Relaxed surfaces of Pd2Te (Pnma)

Miller indices refer to the conventional cell with roughly a = 8.9 Å, b = 3.9 Å, c = 6.7 Å. A slab's termination, or an adsorbate's site, needn't be the most stable one. Unless it was free, the lattice is the bulk crystal's, which may come from another functional.

A (001) slab (16 Pd and 8 Te atoms), relaxed in r2SCAN with the first 12 atoms held:
24
Lattice="3.8991 0 0 0 8.871 0 0 0 27.3724" pbc="T T F"
Te 0.975 7.511 6.754
Te 0.975 3.681 7.126
Pd 2.924 5.565 7.172
Pd 0.975 1.385 8.31
Pd 2.924 8.28 8.286
Pd 2.924 3.333 9.13
Pd 0.975 5.625 9.116
Pd 0.975 8.204 10.177
Te 2.924 1.218 10.697
Te 2.924 5.653 10.872
Pd 0.975 3.769 11.391
Pd 2.924 7.805 12.375
Pd 0.975 1.094 12.507
Pd 2.924 5.124 13.519
Te 0.975 3.263 13.969
Te 0.975 7.728 14.309
Pd 2.924 0.8 14.515
Pd 2.924 3.283 15.747
Pd 0.975 5.568 15.765
Pd 0.975 0.721 16.466
Pd 2.924 7.591 16.492
Pd 0.975 3.38 17.71
Te 2.924 5.274 17.722
Te 2.924 1.434 18.061

A (001) slab with O added as an adsorbate (1 O, 32 Pd and 16 Te atoms), relaxed in r2SCAN with the first 24 atoms held:
49
Lattice="7.7983 0 0 0 8.871 0 0 0 27.3724" pbc="T T F"
Te 0.975 7.511 6.754
Te 4.874 7.511 6.754
Te 0.975 3.681 7.126
Te 4.874 3.681 7.126
Pd 2.924 5.565 7.172
Pd 6.824 5.565 7.172
Pd 0.975 1.385 8.31
Pd 4.874 1.385 8.31
Pd 2.924 8.28 8.286
Pd 6.824 8.28 8.286
Pd 2.924 3.333 9.13
Pd 6.824 3.333 9.13
Pd 0.975 5.625 9.116
Pd 4.874 5.625 9.116
Pd 0.975 8.204 10.177
Pd 4.874 8.204 10.177
Te 2.924 1.218 10.697
Te 6.824 1.218 10.697
Te 2.924 5.653 10.872
Te 6.824 5.653 10.872
Pd 0.975 3.769 11.391
Pd 4.874 3.769 11.391
Pd 2.924 7.805 12.375
Pd 6.824 7.805 12.375
Pd 0.981 1.082 12.496
Pd 4.867 1.082 12.496
Pd 2.924 5.148 13.479
Pd 6.824 5.081 13.503
Te 0.963 3.23 13.999
Te 4.886 3.23 13.999
Te 0.942 7.722 14.284
Te 4.906 7.722 14.284
Pd 6.824 0.796 14.526
Pd 2.924 0.866 14.548
Pd 2.924 3.419 15.717
Pd 0.936 5.535 15.741
Pd 4.913 5.535 15.741
Pd 6.824 3.208 15.852
Pd 2.924 7.517 16.275
Pd 0.955 0.733 16.538
Pd 4.893 0.733 16.538
Pd 6.824 7.539 16.456
Te 6.824 5.209 17.711
Te 2.924 5.359 17.745
Pd 1.061 3.455 17.825
Pd 4.788 3.455 17.825
Te 6.824 1.526 18.137
Te 2.924 0.579 18.184
O 2.924 2.497 18.628

A (001) slab with O added as an adsorbate (1 O, 32 Pd and 16 Te atoms), relaxed in r2SCAN with the first 24 atoms held:
49
Lattice="7.7983 0 0 0 8.871 0 0 0 27.3724" pbc="T T F"
Te 0.975 7.511 6.754
Te 4.874 7.511 6.754
Te 0.975 3.681 7.126
Te 4.874 3.681 7.126
Pd 2.924 5.565 7.172
Pd 6.824 5.565 7.172
Pd 0.975 1.385 8.31
Pd 4.874 1.385 8.31
Pd 2.924 8.28 8.286
Pd 6.824 8.28 8.286
Pd 2.924 3.333 9.13
Pd 6.824 3.333 9.13
Pd 0.975 5.625 9.116
Pd 4.874 5.625 9.116
Pd 0.975 8.204 10.177
Pd 4.874 8.204 10.177
Te 2.924 1.218 10.697
Te 6.824 1.218 10.697
Te 2.924 5.653 10.872
Te 6.824 5.653 10.872
Pd 0.975 3.769 11.391
Pd 4.874 3.769 11.391
Pd 2.924 7.805 12.375
Pd 6.824 7.805 12.375
Pd 0.977 1.08 12.493
Pd 4.85 1.156 12.536
Pd 2.978 5.119 13.455
Pd 7.053 5.157 13.577
Te 1.156 3.235 13.956
Te 5.05 3.357 14.03
Te 0.971 7.679 14.236
Te 4.89 7.852 14.297
Pd 6.85 0.811 14.499
Pd 2.86 0.767 14.569
Pd 4.841 5.65 15.634
Pd 3.065 3.334 15.779
Pd 7.146 3.312 15.825
Pd 1.3 5.574 15.825
Pd 4.898 1.318 16.308
Pd 0.87 0.471 16.494
Pd 3.257 7.729 16.709
Pd 6.204 7.922 16.92
Te 7.007 5.55 17.429
Pd 5.156 3.713 17.69
Te 3.096 5.355 17.85
Te 2.905 1.246 17.949
Pd 1.286 3.275 17.994
Te 6.876 1.51 18.09
O 0.115 4.818 18.933

A (001) slab with O added as an adsorbate (1 O, 32 Pd and 16 Te atoms), relaxed in r2SCAN with the first 24 atoms held:
49
Lattice="7.7983 0 0 0 8.871 0 0 0 27.3724" pbc="T T F"
Te 0.975 7.511 6.754
Te 4.874 7.511 6.754
Te 0.975 3.681 7.126
Te 4.874 3.681 7.126
Pd 2.924 5.565 7.172
Pd 6.824 5.565 7.172
Pd 0.975 1.385 8.31
Pd 4.874 1.385 8.31
Pd 2.924 8.28 8.286
Pd 6.824 8.28 8.286
Pd 2.924 3.333 9.13
Pd 6.824 3.333 9.13
Pd 0.975 5.625 9.116
Pd 4.874 5.625 9.116
Pd 0.975 8.204 10.177
Pd 4.874 8.204 10.177
Te 2.924 1.218 10.697
Te 6.824 1.218 10.697
Te 2.924 5.653 10.872
Te 6.824 5.653 10.872
Pd 0.975 3.769 11.391
Pd 4.874 3.769 11.391
Pd 2.924 7.805 12.375
Pd 6.824 7.805 12.375
Pd 0.987 1.118 12.519
Pd 4.862 1.118 12.519
Pd 2.924 5.151 13.532
Pd 6.824 5.148 13.559
Te 1.009 3.315 13.982
Te 4.84 3.315 13.982
Te 0.989 7.717 14.295
Te 4.859 7.717 14.295
Pd 6.824 0.722 14.469
Pd 2.924 0.806 14.558
Pd 6.824 3.165 15.647
Pd 1.035 5.602 15.812
Pd 4.813 5.602 15.812
Pd 2.924 3.281 15.858
Pd 6.824 7.584 16.445
Pd 0.911 0.782 16.466
Pd 4.937 0.782 16.466
Pd 2.924 7.68 16.627
Pd 0.791 3.469 17.705
Pd 5.057 3.469 17.705
Te 2.924 5.291 17.776
Te 6.824 5.421 17.816
Te 2.924 1.411 17.977
Te 6.824 1.396 18.154
O 6.824 5.958 19.561

A (001) slab with O2H added as an adsorbate (1 H, 2 O, 32 Pd and 16 Te atoms), relaxed in r2SCAN with the first 24 atoms held:
51
Lattice="7.7983 0 0 0 8.871 0 0 0 27.3724" pbc="T T F"
Te 0.975 7.511 6.754
Te 4.874 7.511 6.754
Te 0.975 3.681 7.126
Te 4.874 3.681 7.126
Pd 2.924 5.565 7.172
Pd 6.824 5.565 7.172
Pd 0.975 1.385 8.31
Pd 4.874 1.385 8.31
Pd 2.924 8.28 8.286
Pd 6.824 8.28 8.286
Pd 2.924 3.333 9.13
Pd 6.824 3.333 9.13
Pd 0.975 5.625 9.116
Pd 4.874 5.625 9.116
Pd 0.975 8.204 10.177
Pd 4.874 8.204 10.177
Te 2.924 1.218 10.697
Te 6.824 1.218 10.697
Te 2.924 5.653 10.872
Te 6.824 5.653 10.872
Pd 0.975 3.769 11.391
Pd 4.874 3.769 11.391
Pd 2.924 7.805 12.375
Pd 6.824 7.805 12.375
Pd 4.874 1.065 12.468
Pd 0.947 1.115 12.586
Pd 3.134 5.143 13.511
Pd 6.744 5.144 13.495
Te 4.942 3.17 13.995
Te 1.043 3.371 13.993
Te 4.882 7.522 14.115
Te 0.985 7.806 14.345
Pd 3.037 0.733 14.558
Pd 6.614 0.712 14.653
Pd 1.012 5.507 15.718
Pd 3.006 3.339 15.763
Pd 6.896 3.357 15.792
Pd 5.077 5.617 15.907
Pd 0.958 1.314 16.263
Pd 4.683 8.513 16.599
Pd 7.242 7.623 16.721
Pd 2.143 7.787 16.897
Te 6.529 1.241 17.58
Te 3.054 5.497 17.652
Te 3.07 1.365 17.815
Pd 4.936 3.469 17.767
Te 6.973 5.31 17.833
Pd 1.234 3.648 17.98
O 0.269 2.324 19.329
O 7.263 3.05 20.277
H 7.197 2.398 20.988

A (001) slab (32 Pd and 16 Te atoms), relaxed in r2SCAN with the first 24 atoms held:
48
Lattice="7.7983 0 0 0 8.871 0 0 0 27.3724" pbc="T T F"
Te 0.975 7.511 6.754
Te 4.874 7.511 6.754
Te 0.975 3.681 7.126
Te 4.874 3.681 7.126
Pd 2.924 5.565 7.172
Pd 6.824 5.565 7.172
Pd 0.975 1.385 8.31
Pd 4.874 1.385 8.31
Pd 2.924 8.28 8.286
Pd 6.824 8.28 8.286
Pd 2.924 3.333 9.13
Pd 6.824 3.333 9.13
Pd 0.975 5.625 9.116
Pd 4.874 5.625 9.116
Pd 0.975 8.204 10.177
Pd 4.874 8.204 10.177
Te 2.924 1.218 10.697
Te 6.824 1.218 10.697
Te 2.924 5.653 10.872
Te 6.824 5.653 10.872
Pd 0.975 3.769 11.391
Pd 4.874 3.769 11.391
Pd 2.924 7.805 12.375
Pd 6.824 7.805 12.375
Pd 0.975 1.095 12.506
Pd 4.874 1.095 12.504
Pd 2.927 5.125 13.518
Pd 6.823 5.125 13.518
Te 0.976 3.27 13.965
Te 4.875 3.268 13.965
Te 0.975 7.733 14.313
Te 4.874 7.73 14.311
Pd 2.926 0.802 14.509
Pd 6.822 0.8 14.51
Pd 2.925 3.287 15.744
Pd 6.825 3.286 15.744
Pd 0.974 5.577 15.769
Pd 4.876 5.579 15.773
Pd 0.976 0.731 16.459
Pd 4.873 0.721 16.462
Pd 2.92 7.596 16.498
Pd 6.828 7.597 16.503
Pd 0.975 3.381 17.711
Pd 4.874 3.379 17.71
Te 2.925 5.274 17.724
Te 6.824 5.274 17.725
Te 2.925 1.435 18.057
Te 6.823 1.433 18.056
